Relaxed surfaces of NiIrSi (Pnma)

Miller indices refer to the conventional cell with roughly a = 5.2 Å, b = 3.9 Å, c = 7.3 Å. A slab's termination, or an adsorbate's site, needn't be the most stable one. Unless it was free, the lattice is the bulk crystal's, which may come from another functional.

A (100) slab (12 Ir, 12 Ni and 12 Si atoms), relaxed in r2SCAN:
36
Lattice="3.8574 0 0 0 7.4276 0 0 0 29.2902" pbc="T T F"
Ni 0.964 2.164 7.387
Si 2.893 0.971 7.866
Si 0.964 4.541 8.05
Ir 0.964 6.987 8.093
Ir 2.893 3.277 8.704
Ni 2.893 5.759 9.43
Ni 0.964 1.64 9.778
Si 0.964 6.711 10.467
Ir 0.964 4.239 10.557
Si 2.893 2.884 11.066
Ir 2.893 0.493 11.19
Ni 2.893 5.307 11.98
Ni 0.964 2.146 12.279
Ir 0.964 6.933 13.003
Si 0.964 4.526 13.126
Si 2.893 0.798 13.613
Ir 2.893 3.219 13.729
Ni 2.893 5.886 14.492
Ni 0.964 1.542 14.798
Ir 0.964 4.208 15.561
Si 0.964 6.63 15.677
Si 2.893 2.902 16.164
Ir 2.893 0.494 16.287
Ni 2.893 5.281 17.011
Ni 0.964 2.121 17.31
Ir 0.964 6.935 18.101
Si 0.964 4.543 18.224
Ir 2.893 3.188 18.733
Si 2.893 0.717 18.824
Ni 2.893 5.787 19.512
Ni 0.964 1.669 19.86
Ir 0.964 4.151 20.586
Ir 2.893 0.441 21.197
Si 2.893 2.887 21.24
Si 0.964 6.457 21.424
Ni 2.893 5.264 21.903

A (210) slab (20 Ir, 20 Ni and 20 Si atoms), relaxed in r2SCAN:
60
Lattice="7.4276 0 0 0 9.2469 0 0 0 23.6199" pbc="T T F"
Si 6.595 1.141 7.277
Ni 5.248 3.483 7.279
Si 4.546 5.765 7.277
Ni 5.894 8.107 7.279
Ir 4.25 0.931 7.514
Ir 6.891 5.554 7.514
Si 2.882 2.879 7.807
Ir 0.476 3.042 7.797
Si 0.832 7.503 7.807
Ir 3.238 7.665 7.797
Ni 1.565 0.563 7.88
Ni 2.148 5.186 7.88
Ni 5.801 2.102 9.328
Ni 5.341 6.725 9.328
Ir 4.184 4.317 9.431
Ir 6.957 8.94 9.431
Si 6.674 4.295 9.476
Si 4.468 8.919 9.476
Si 0.775 1.685 9.871
Si 2.938 6.308 9.871
Ir 3.189 1.715 9.987
Ir 0.525 6.338 9.987
Ni 1.618 3.936 10.105
Ni 2.096 8.56 10.105
Ni 5.311 0.688 11.389
Ni 5.83 5.312 11.389
Ir 6.967 2.905 11.549
Si 4.536 2.972 11.507
Ir 4.174 7.529 11.549
Si 6.605 7.596 11.507
Si 2.891 0.246 12.113
Ir 0.46 0.313 12.07
Si 0.823 4.869 12.113
Ir 3.254 4.936 12.07
Ni 2.117 2.53 12.231
Ni 1.597 7.153 12.231
Ni 5.331 3.905 13.515
Ni 5.81 8.529 13.515
Ir 4.239 1.503 13.633
Ir 6.903 6.127 13.633
Si 6.652 1.533 13.749
Si 4.489 6.157 13.749
Si 2.96 3.546 14.144
Si 0.754 8.17 14.144
Ir 0.47 3.525 14.189
Ir 3.243 8.149 14.189
Ni 1.627 1.116 14.292
Ni 2.087 5.74 14.292
Ni 5.862 2.655 15.74
Ni 5.279 7.279 15.74
Ir 6.952 0.176 15.823
Si 4.546 0.339 15.813
Ir 4.19 4.8 15.823
Si 6.596 4.962 15.813
Ir 3.177 2.288 16.105
Ir 0.536 6.911 16.105
Si 0.832 2.077 16.343
Ni 1.534 4.359 16.341
Si 2.882 6.7 16.343
Ni 2.18 8.982 16.341

A (013) slab (20 Ir, 20 Ni and 20 Si atoms), relaxed in r2SCAN:
60
Lattice="5.0978 0 0 0 13.7507 0 0 0 23.1603" pbc="T T F"
Ni 0.164 1.285 7.331
Si 1.583 3.634 7.305
Ni 2.385 8.161 7.331
Si 0.966 10.509 7.305
Ir 0.956 5.984 7.377
Ir 1.592 12.86 7.377
Si 3.656 6.225 7.5
Si 3.991 13.1 7.5
Ni 2.713 1.594 7.643
Ir 4.117 3.814 7.559
Ni 4.934 8.469 7.643
Ir 3.53 10.689 7.559
Si 1.554 0.395 9.331
Ni 2.389 4.925 9.295
Si 0.994 7.27 9.331
Ni 0.16 11.8 9.295
Ir 0.887 2.705 9.423
Ir 1.662 9.58 9.423
Si 3.507 2.878 9.617
Si 4.14 9.753 9.617
Ir 4.147 0.544 9.652
Ni 4.931 5.191 9.704
Ir 3.5 7.419 9.652
Ni 2.716 12.066 9.704
Ni 2.378 1.681 11.34
Ni 0.171 8.556 11.34
Si 0.996 4.023 11.422
Si 1.553 10.899 11.422
Ir 1.605 6.334 11.464
Ir 0.944 13.209 11.464
Ir 3.493 4.171 11.697
Si 4.102 6.481 11.738
Ir 4.154 11.046 11.697
Si 3.545 13.357 11.738
Ni 4.927 1.948 11.82
Ni 2.72 8.823 11.82
Si 0.958 0.751 13.544
Ir 1.598 3.085 13.508
Ni 0.167 5.313 13.457
Si 1.591 7.627 13.544
Ir 0.951 9.961 13.508
Ni 2.382 12.189 13.457
Ir 3.436 0.925 13.737
Ir 4.21 7.8 13.737
Si 4.103 3.234 13.829
Si 3.543 10.11 13.829
Ni 2.708 5.58 13.865
Ni 4.938 12.455 13.865
Ni 0.164 2.035 15.517
Ni 2.385 8.911 15.517
Ir 0.981 6.691 15.601
Ir 1.568 13.566 15.601
Si 1.442 4.28 15.66
Si 1.107 11.155 15.66
Ni 2.713 2.344 15.829
Ir 4.141 4.52 15.783
Ni 4.934 9.219 15.829
Ir 3.505 11.396 15.783
Si 3.515 6.87 15.856
Si 4.132 13.746 15.856

A (001) slab (8 Ir, 8 Ni and 8 Si atoms), relaxed in r2SCAN:
24
Lattice="3.8574 0 0 0 5.0978 0 0 0 28.574" pbc="T T F"
Ni 0.964 2.712 7.393
Si 2.893 1.58 7.949
Ir 2.893 4.194 8.288
Ir 0.964 0.886 9.23
Si 0.964 3.595 9.534
Ni 2.893 2.358 10.314
Ni 2.893 4.938 10.88
Si 0.964 1.024 11.611
Ir 0.964 3.468 11.946
Ir 2.893 1.609 12.931
Si 2.893 4.076 13.229
Ni 0.964 0.148 14.001
Ni 0.964 2.697 14.573
Si 2.893 1.527 15.345
Ir 2.893 4.158 15.643
Ir 0.964 0.919 16.628
Si 0.964 3.573 16.963
Ni 2.893 2.389 17.694
Ni 2.893 4.906 18.26
Si 0.964 1.046 19.04
Ir 0.964 3.435 19.344
Ir 2.893 1.645 20.286
Si 2.893 4.129 20.625
Ni 0.964 0.163 21.181
